Relaxed structures from a DFT study of interstitial Cu at the Lomer edge dislocation in Ge (Fd-3m)

They can include metastable forms and reference structures, such as a clean host or a free molecule. Learned potentials proposed many of the starting structures, and made any amorphous part.

The defect in the dipole's cell (CuGe560, net moment 0.2 μB), relaxed in r2SCAN:
561
Lattice="19.962 -20.1924 -2.0262 19.9653 20.1924 1.9898 0 0 16.0607" pbc="T T T"
Ge 34.781 -4.987 -0.059
Ge 37.66 -0.637 -0.072
Ge 20.094 -17.994 0.013
Ge 22.189 -16.561 -0.01
Ge 18.217 -16.506 0
Ge 20.496 -12.261 -0.014
Ge 24.506 -12.265 -0.021
Ge 16.589 -12.207 -0.01
Ge 12.659 -12.087 -0.011
Ge 10.644 -10.765 -0.01
Ge 14.662 -10.763 -0.012
Ge 18.562 -10.789 -0.014
Ge 22.504 -10.814 -0.019
Ge 26.571 -10.846 -0.026
Ge 8.643 -6.773 -0.008
Ge 12.639 -6.771 -0.011
Ge 16.515 -6.608 -0.013
Ge 20.388 -6.492 -0.018
Ge 24.417 -6.456 -0.024
Ge 28.534 -6.327 -0.032
Ge 32.626 -6.332 -0.041
Ge 10.64 -5.475 -0.009
Ge 6.779 -5.264 -0.008
Ge 14.503 -5.264 -0.012
Ge 18.35 -5.056 -0.016
Ge 22.328 -5.034 -0.021
Ge 26.384 -4.961 -0.026
Ge 30.572 -4.8 -0.035
Ge 9.401 -1.31 -0.009
Ge 11.892 -1.312 -0.01
Ge 1.647 -0.75 -0.002
Ge 5.65 -0.821 -0.005
Ge 15.651 -0.82 -0.016
Ge 19.682 -0.746 -0.018
Ge 23.72 -0.695 -0.021
Ge 33.168 -0.678 -0.037
Ge 27.825 -0.558 -0.027
Cu 35.298 -1.296 0.878
Ge 34.831 -3.529 1.945
Ge 19.729 -19.411 2.013
Ge 18.377 -15.106 2.011
Ge 22.354 -15.137 1.999
Ge 20.413 -13.679 1.999
Ge 24.439 -13.725 1.989
Ge 16.525 -13.575 2
Ge 10.643 -9.428 1.998
Ge 14.66 -9.423 1.996
Ge 18.558 -9.396 1.995
Ge 22.499 -9.365 1.989
Ge 26.565 -9.348 1.983
Ge 30.599 -9.341 1.979
Ge 8.629 -8.104 2
Ge 12.654 -8.102 1.997
Ge 16.584 -7.978 1.995
Ge 20.486 -7.917 1.991
Ge 24.499 -7.918 1.986
Ge 28.573 -7.834 1.982
Ge 10.641 -4.173 1.998
Ge 6.869 -3.903 2
Ge 14.417 -3.903 1.996
Ge 18.165 -3.64 1.991
Ge 22.14 -3.602 1.987
Ge 26.23 -3.504 1.984
Ge 30.485 -3.302 1.995
Ge 8.871 -2.596 1.998
Ge 12.415 -2.601 1.998
Ge 5.193 -2.214 2.002
Ge 16.093 -2.217 1.993
Ge 20.04 -2.153 1.99
Ge 24.049 -2.112 1.988
Ge 28.185 -1.976 1.985
Ge 32.805 -2.039 2.017
Ge 37.311 -2.031 1.994
Ge 8.282 1.973 2.001
Ge 13.016 1.971 1.994
Ge 4.124 2.119 2.01
Ge 17.183 2.113 1.989
Ge 21.203 2.156 1.987
Ge 25.155 2.22 1.984
Ge 36.121 2.268 2.011
Ge 28.844 2.6 1.98
Ge 32.405 2.6 2.004
Ge 10.648 3.242 1.998
Ge 6.315 3.504 2.003
Ge 14.986 3.496 1.993
Ge 19.098 3.603 1.989
Ge 23.08 3.642 1.986
Ge 26.836 3.902 1.982
Ge 34.403 3.914 1.985
Ge 30.622 4.169 1.98
Ge 8.621 7.826 1.999
Ge 12.667 7.824 1.994
Ge 16.748 7.919 1.99
Ge 20.762 7.922 1.987
Ge 24.666 7.98 1.984
Ge 28.598 8.101 1.982
Ge 10.642 9.333 1.995
Ge 14.678 9.341 1.991
Ge 18.749 9.369 1.988
Ge 22.693 9.399 1.984
Ge 26.592 9.424 1.983
Ge 24.732 13.584 1.984
Ge 16.811 13.729 1.987
Ge 20.856 13.693 1.985
Ge 18.905 15.142 1.964
Ge 22.892 15.134 1.985
Ge 20.073 -18.013 4.017
Ge 22.172 -16.573 4.003
Ge 18.181 -16.544 4.002
Ge 20.497 -12.259 4.006
Ge 24.506 -12.264 3.998
Ge 16.587 -12.205 4.007
Ge 12.658 -12.086 4.006
Ge 10.643 -10.764 4.007
Ge 14.66 -10.762 4.005
Ge 18.561 -10.788 4.003
Ge 22.505 -10.813 3.999
Ge 26.571 -10.846 3.993
Ge 8.644 -6.774 4.008
Ge 12.639 -6.771 4.004
Ge 16.515 -6.607 4.003
Ge 20.389 -6.491 3.998
Ge 24.418 -6.455 3.994
Ge 28.532 -6.332 3.999
Ge 32.645 -6.309 3.978
Ge 10.64 -5.474 4.006
Ge 6.78 -5.265 4.008
Ge 14.503 -5.264 4.004
Ge 18.351 -5.056 3.999
Ge 22.329 -5.034 3.996
Ge 26.386 -4.96 3.994
Ge 34.812 -4.945 4
Ge 30.569 -4.808 4.004
Ge 9.398 -1.31 4.006
Ge 11.89 -1.311 4.005
Ge 5.641 -0.82 4.012
Ge 15.651 -0.82 4
Ge 1.621 -0.745 4.02
Ge 19.681 -0.746 3.998
Ge 23.717 -0.694 3.996
Ge 27.816 -0.555 3.993
Ge 33.374 -0.57 3.975
Ge 37.545 -0.644 4.02
Ge 7.868 0.559 4.009
Ge 13.423 0.556 4.002
Ge 3.771 0.703 4.016
Ge 17.526 0.697 3.997
Ge 21.563 0.75 3.995
Ge 25.592 0.824 3.994
Ge 35.629 0.823 3.974
Ge 29.359 1.307 3.987
Ge 31.853 1.305 3.998
Ge 10.647 4.777 4.005
Ge 6.444 4.963 4.012
Ge 14.853 4.957 4
Ge 18.916 5.036 3.996
Ge 22.896 5.06 3.993
Ge 26.748 5.264 3.989
Ge 34.478 5.274 3.992
Ge 30.615 5.474 3.988
Ge 8.598 6.312 4.008
Ge 12.695 6.309 4.002
Ge 16.824 6.453 3.999
Ge 20.857 6.494 3.995
Ge 24.735 6.608 3.991
Ge 28.614 6.77 3.989
Ge 32.609 6.776 3.988
Ge 14.675 10.843 4
Ge 18.749 10.821 3.996
Ge 22.692 10.794 3.992
Ge 26.591 10.765 3.991
Ge 24.665 12.212 3.991
Ge 16.742 12.267 3.996
Ge 20.759 12.27 3.994
Ge 12.66 12.358 4.002
Ge 19.139 16.544 3.982
Ge 23.087 16.55 3.995
Ge 21.215 18.047 3.998
Ge 19.694 -19.435 6.011
Ge 18.36 -15.127 6.011
Ge 22.346 -15.146 6.01
Ge 20.4 -13.693 6.007
Ge 24.433 -13.73 6.003
Ge 16.52 -13.581 6.012
Ge 10.643 -9.428 6.014
Ge 14.659 -9.422 6.012
Ge 18.558 -9.394 6.01
Ge 22.5 -9.363 6.006
Ge 26.565 -9.349 6.002
Ge 30.605 -9.336 5.992
Ge 8.629 -8.104 6.016
Ge 12.654 -8.101 6.012
Ge 16.584 -7.977 6.011
Ge 20.486 -7.916 6.007
Ge 24.5 -7.918 6.003
Ge 28.572 -7.838 6.003
Ge 10.642 -4.173 6.014
Ge 6.868 -3.903 6.016
Ge 14.418 -3.903 6.012
Ge 18.169 -3.639 6.006
Ge 22.149 -3.6 6.002
Ge 26.258 -3.496 5.999
Ge 34.955 -3.477 5.998
Ge 30.595 -3.247 5.992
Ge 8.87 -2.597 6.014
Ge 12.415 -2.6 6.013
Ge 5.19 -2.217 6.018
Ge 16.096 -2.217 6.008
Ge 20.045 -2.153 6.005
Ge 24.063 -2.11 6.003
Ge 37.161 -2.101 5.995
Ge 28.228 -1.972 5.998
Ge 32.97 -1.971 5.993
Ge 8.278 1.973 6.017
Ge 13.014 1.971 6.009
Ge 4.115 2.117 6.025
Ge 17.182 2.113 6.005
Ge 21.201 2.157 6.002
Ge 25.15 2.221 6
Ge 36.069 2.222 5.99
Ge 28.836 2.598 5.995
Ge 32.386 2.598 6.001
Ge 10.645 3.242 6.012
Ge 6.309 3.501 6.018
Ge 14.984 3.496 6.008
Ge 19.096 3.603 6.005
Ge 23.077 3.644 6.002
Ge 26.832 3.902 5.997
Ge 34.388 3.904 5.995
Ge 30.61 4.171 5.995
Ge 8.621 7.827 6.016
Ge 12.668 7.825 6.01
Ge 16.749 7.919 6.006
Ge 20.763 7.922 6.002
Ge 24.666 7.979 5.998
Ge 28.598 8.101 5.997
Ge 10.643 9.333 6.013
Ge 14.678 9.342 6.008
Ge 18.749 9.369 6.004
Ge 22.693 9.399 6
Ge 26.592 9.424 5.998
Ge 24.734 13.583 5.999
Ge 16.82 13.74 5.998
Ge 20.858 13.697 6.003
Ge 22.895 15.134 6.003
Ge 18.912 15.152 6.013
Ge 20.06 -18.028 8.016
Ge 22.163 -16.582 8.012
Ge 18.178 -16.547 8.017
Ge 20.493 -12.264 8.013
Ge 24.506 -12.266 8.008
Ge 16.587 -12.208 8.018
Ge 12.658 -12.088 8.019
Ge 10.643 -10.765 8.021
Ge 14.66 -10.764 8.018
Ge 18.56 -10.79 8.016
Ge 22.502 -10.816 8.01
Ge 26.569 -10.849 8.005
Ge 8.645 -6.773 8.023
Ge 12.639 -6.771 8.02
Ge 16.516 -6.606 8.018
Ge 20.392 -6.49 8.013
Ge 24.425 -6.451 8.008
Ge 28.552 -6.312 8.002
Ge 32.656 -6.308 7.995
Ge 10.641 -5.474 8.021
Ge 6.78 -5.265 8.023
Ge 14.504 -5.264 8.019
Ge 18.353 -5.056 8.015
Ge 22.333 -5.033 8.011
Ge 26.396 -4.957 8.006
Ge 34.816 -4.958 7.994
Ge 30.601 -4.78 7.999
Ge 9.397 -1.31 8.021
Ge 11.889 -1.31 8.02
Ge 5.635 -0.821 8.027
Ge 15.651 -0.82 8.015
Ge 1.609 -0.744 8.031
Ge 19.682 -0.746 8.012
Ge 23.719 -0.694 8.01
Ge 37.504 -0.686 8.002
Ge 27.824 -0.555 8.005
Ge 33.39 -0.555 7.999
Ge 7.864 0.558 8.024
Ge 13.422 0.556 8.017
Ge 3.762 0.699 8.03
Ge 17.526 0.697 8.012
Ge 21.564 0.75 8.01
Ge 25.595 0.823 8.007
Ge 35.621 0.823 7.996
Ge 29.361 1.309 8.004
Ge 31.854 1.309 8.005
Ge 10.646 4.776 8.02
Ge 6.44 4.962 8.026
Ge 14.853 4.957 8.015
Ge 18.916 5.037 8.012
Ge 22.895 5.06 8.009
Ge 26.746 5.265 8.004
Ge 34.474 5.266 8.003
Ge 30.611 5.473 8.003
Ge 8.596 6.31 8.022
Ge 12.694 6.308 8.018
Ge 16.823 6.454 8.014
Ge 20.856 6.495 8.01
Ge 24.734 6.609 8.006
Ge 28.612 6.77 8.005
Ge 32.607 6.772 8.002
Ge 14.678 10.847 8.015
Ge 18.748 10.825 8.009
Ge 22.693 10.794 8.007
Ge 26.592 10.764 8.006
Ge 24.666 12.212 8.007
Ge 16.742 12.275 8.011
Ge 20.761 12.27 8.01
Ge 12.668 12.367 8.015
Ge 19.106 16.594 8.014
Ge 23.083 16.551 8.011
Ge 21.208 18.041 8.014
Ge 19.697 -19.435 10.021
Ge 18.367 -15.12 10.018
Ge 22.352 -15.14 10.012
Ge 20.405 -13.688 10.019
Ge 24.436 -13.727 10.013
Ge 16.523 -13.579 10.025
Ge 10.644 -9.428 10.029
Ge 14.66 -9.423 10.026
Ge 18.558 -9.396 10.023
Ge 22.5 -9.364 10.017
Ge 26.567 -9.346 10.01
Ge 30.606 -9.336 10.006
Ge 8.629 -8.105 10.031
Ge 12.654 -8.102 10.027
Ge 16.585 -7.978 10.025
Ge 20.487 -7.917 10.02
Ge 24.501 -7.918 10.014
Ge 28.576 -7.833 10.005
Ge 10.642 -4.173 10.029
Ge 6.867 -3.902 10.031
Ge 14.418 -3.902 10.027
Ge 18.169 -3.639 10.021
Ge 22.15 -3.6 10.017
Ge 26.261 -3.495 10.013
Ge 34.952 -3.494 10.001
Ge 30.599 -3.246 10.005
Ge 8.869 -2.597 10.029
Ge 12.414 -2.6 10.028
Ge 5.188 -2.218 10.033
Ge 16.096 -2.217 10.023
Ge 20.046 -2.153 10.02
Ge 24.064 -2.11 10.017
Ge 37.15 -2.112 10.001
Ge 28.231 -1.972 10.011
Ge 32.972 -1.978 9.999
Ge 8.276 1.972 10.031
Ge 13.014 1.971 10.024
Ge 4.112 2.116 10.037
Ge 17.182 2.113 10.02
Ge 21.201 2.157 10.017
Ge 25.151 2.22 10.014
Ge 36.068 2.222 10.002
Ge 28.835 2.6 10.011
Ge 32.383 2.598 10.01
Ge 10.644 3.24 10.027
Ge 6.306 3.5 10.032
Ge 14.984 3.495 10.023
Ge 19.096 3.603 10.02
Ge 23.077 3.643 10.017
Ge 26.831 3.903 10.012
Ge 34.386 3.903 10.01
Ge 30.609 4.172 10.011
Ge 8.622 7.828 10.029
Ge 12.669 7.825 10.024
Ge 16.749 7.92 10.021
Ge 20.761 7.924 10.016
Ge 24.667 7.979 10.014
Ge 28.597 8.101 10.013
Ge 10.645 9.335 10.025
Ge 14.679 9.344 10.022
Ge 18.748 9.372 10.017
Ge 22.693 9.399 10.015
Ge 26.592 9.424 10.014
Ge 24.735 13.583 10.014
Ge 16.825 13.738 10.019
Ge 20.858 13.699 10.017
Ge 22.896 15.133 10.017
Ge 18.916 15.156 10.017
Ge 20.092 -18.001 12.007
Ge 22.185 -16.562 12.02
Ge 18.2 -16.531 12.028
Ge 20.496 -12.262 12.027
Ge 24.506 -12.266 12.021
Ge 16.589 -12.207 12.032
Ge 12.659 -12.088 12.034
Ge 10.644 -10.765 12.037
Ge 14.662 -10.763 12.033
Ge 18.561 -10.79 12.031
Ge 22.504 -10.815 12.024
Ge 26.571 -10.847 12.017
Ge 8.644 -6.773 12.038
Ge 12.639 -6.771 12.035
Ge 16.516 -6.607 12.032
Ge 20.391 -6.491 12.027
Ge 24.422 -6.453 12.022
Ge 28.543 -6.323 12.011
Ge 32.651 -6.313 12.011
Ge 10.64 -5.474 12.036
Ge 6.78 -5.264 12.038
Ge 14.504 -5.264 12.034
Ge 18.352 -5.056 12.029
Ge 22.331 -5.034 12.025
Ge 26.392 -4.959 12.019
Ge 34.812 -4.958 12.005
Ge 30.587 -4.799 12
Ge 9.397 -1.31 12.036
Ge 11.889 -1.311 12.035
Ge 5.636 -0.82 12.041
Ge 15.651 -0.82 12.03
Ge 1.612 -0.745 12.042
Ge 19.682 -0.746 12.027
Ge 23.719 -0.694 12.024
Ge 37.507 -0.692 12.005
Ge 27.822 -0.556 12.017
Ge 33.371 -0.57 12.011
Ge 7.865 0.558 12.039
Ge 13.422 0.556 12.032
Ge 3.764 0.701 12.044
Ge 17.527 0.696 12.027
Ge 21.564 0.75 12.025
Ge 25.595 0.823 12.022
Ge 35.615 0.803 11.997
Ge 29.357 1.31 12.019
Ge 31.849 1.304 12.012
Ge 10.646 4.776 12.034
Ge 6.442 4.963 12.038
Ge 14.853 4.957 12.03
Ge 18.916 5.036 12.027
Ge 22.895 5.06 12.023
Ge 26.748 5.264 12.021
Ge 34.477 5.269 12.015
Ge 30.613 5.473 12.019
Ge 8.597 6.31 12.035
Ge 12.695 6.308 12.031
Ge 16.824 6.454 12.028
Ge 20.856 6.495 12.024
Ge 24.735 6.607 12.022
Ge 28.613 6.77 12.021
Ge 32.608 6.773 12.017
Ge 14.68 10.846 12.029
Ge 18.751 10.823 12.026
Ge 22.693 10.794 12.023
Ge 26.592 10.764 12.022
Ge 24.666 12.212 12.022
Ge 16.746 12.271 12.026
Ge 20.761 12.271 12.024
Ge 12.667 12.365 12.028
Ge 19.102 16.59 12.024
Ge 23.081 16.552 12.025
Ge 21.203 18.04 12.025
Ge 19.807 -19.36 14.042
Ge 18.374 -15.115 14.038
Ge 22.352 -15.141 14.035
Ge 20.41 -13.683 14.035
Ge 24.438 -13.726 14.03
Ge 16.525 -13.577 14.041
Ge 10.643 -9.428 14.044
Ge 14.66 -9.423 14.041
Ge 18.558 -9.396 14.039
Ge 22.499 -9.365 14.033
Ge 26.564 -9.349 14.025
Ge 30.598 -9.344 14.018
Ge 8.629 -8.104 14.045
Ge 12.654 -8.102 14.042
Ge 16.585 -7.978 14.04
Ge 20.486 -7.918 14.035
Ge 24.499 -7.919 14.029
Ge 28.572 -7.836 14.02
Ge 10.641 -4.173 14.044
Ge 6.867 -3.902 14.045
Ge 14.419 -3.903 14.041
Ge 18.168 -3.64 14.036
Ge 22.148 -3.601 14.032
Ge 26.252 -3.499 14.027
Ge 34.932 -3.496 14.021
Ge 30.558 -3.28 14.005
Ge 8.87 -2.597 14.044
Ge 12.415 -2.601 14.042
Ge 5.189 -2.217 14.048
Ge 16.095 -2.217 14.038
Ge 20.045 -2.153 14.035
Ge 24.06 -2.111 14.032
Ge 37.154 -2.098 14.019
Ge 28.219 -1.975 14.023
Ge 32.904 -2.034 13.98
Ge 8.281 1.973 14.045
Ge 13.016 1.971 14.039
Ge 4.121 2.119 14.05
Ge 17.183 2.113 14.035
Ge 21.202 2.157 14.033
Ge 25.153 2.22 14.03
Ge 36.087 2.239 13.966
Ge 28.84 2.598 14.029
Ge 32.396 2.595 14.011
Ge 10.647 3.242 14.042
Ge 6.313 3.503 14.046
Ge 14.986 3.496 14.038
Ge 19.097 3.603 14.035
Ge 23.079 3.643 14.031
Ge 26.835 3.902 14.029
Ge 34.392 3.909 14.025
Ge 30.617 4.168 14.027
Ge 8.621 7.825 14.042
Ge 12.668 7.824 14.038
Ge 16.749 7.919 14.035
Ge 20.763 7.922 14.032
Ge 24.667 7.979 14.029
Ge 28.598 8.101 14.029
Ge 10.642 9.331 14.037
Ge 14.678 9.342 14.036
Ge 18.75 9.369 14.033
Ge 22.693 9.398 14.029
Ge 26.592 9.424 14.03
Ge 24.733 13.584 14.029
Ge 16.822 13.737 14.035
Ge 20.856 13.699 14.032
Ge 22.894 15.134 14.031
Ge 18.912 15.156 14.029
Ge 13.424 0.556 16.047
Ge 17.527 0.697 16.042
Ge 21.565 0.75 16.04
Ge 25.597 0.823 16.037
Ge 35.768 0.927 16.034
Ge 29.368 1.306 16.036
Ge 31.872 1.348 16.041
Ge 10.647 4.776 16.05
Ge 14.853 4.957 16.045
Ge 18.917 5.036 16.042
Ge 22.897 5.059 16.039
Ge 26.748 5.265 16.036
Ge 34.481 5.269 16.034
Ge 30.617 5.472 16.034
Ge 12.695 6.308 16.047
Ge 16.824 6.454 16.044
Ge 20.857 6.494 16.04
Ge 24.735 6.608 16.037
Ge 28.615 6.768 16.036
Ge 32.612 6.773 16.032
Ge 14.675 10.843 16.043
Ge 18.749 10.821 16.041
Ge 22.693 10.793 16.037
Ge 26.591 10.765 16.037
Ge 24.665 12.212 16.037
Ge 16.742 12.267 16.038
Ge 20.76 12.268 16.036
Ge 12.656 12.353 16.037
Ge 19.1 16.592 16.035
Ge 23.081 16.552 16.039
Ge 21.205 18.044 16.039
Ge 7.873 0.56 16.054
Ge 3.786 0.706 16.06
Ge 6.444 4.963 16.055
Ge 8.598 6.311 16.051
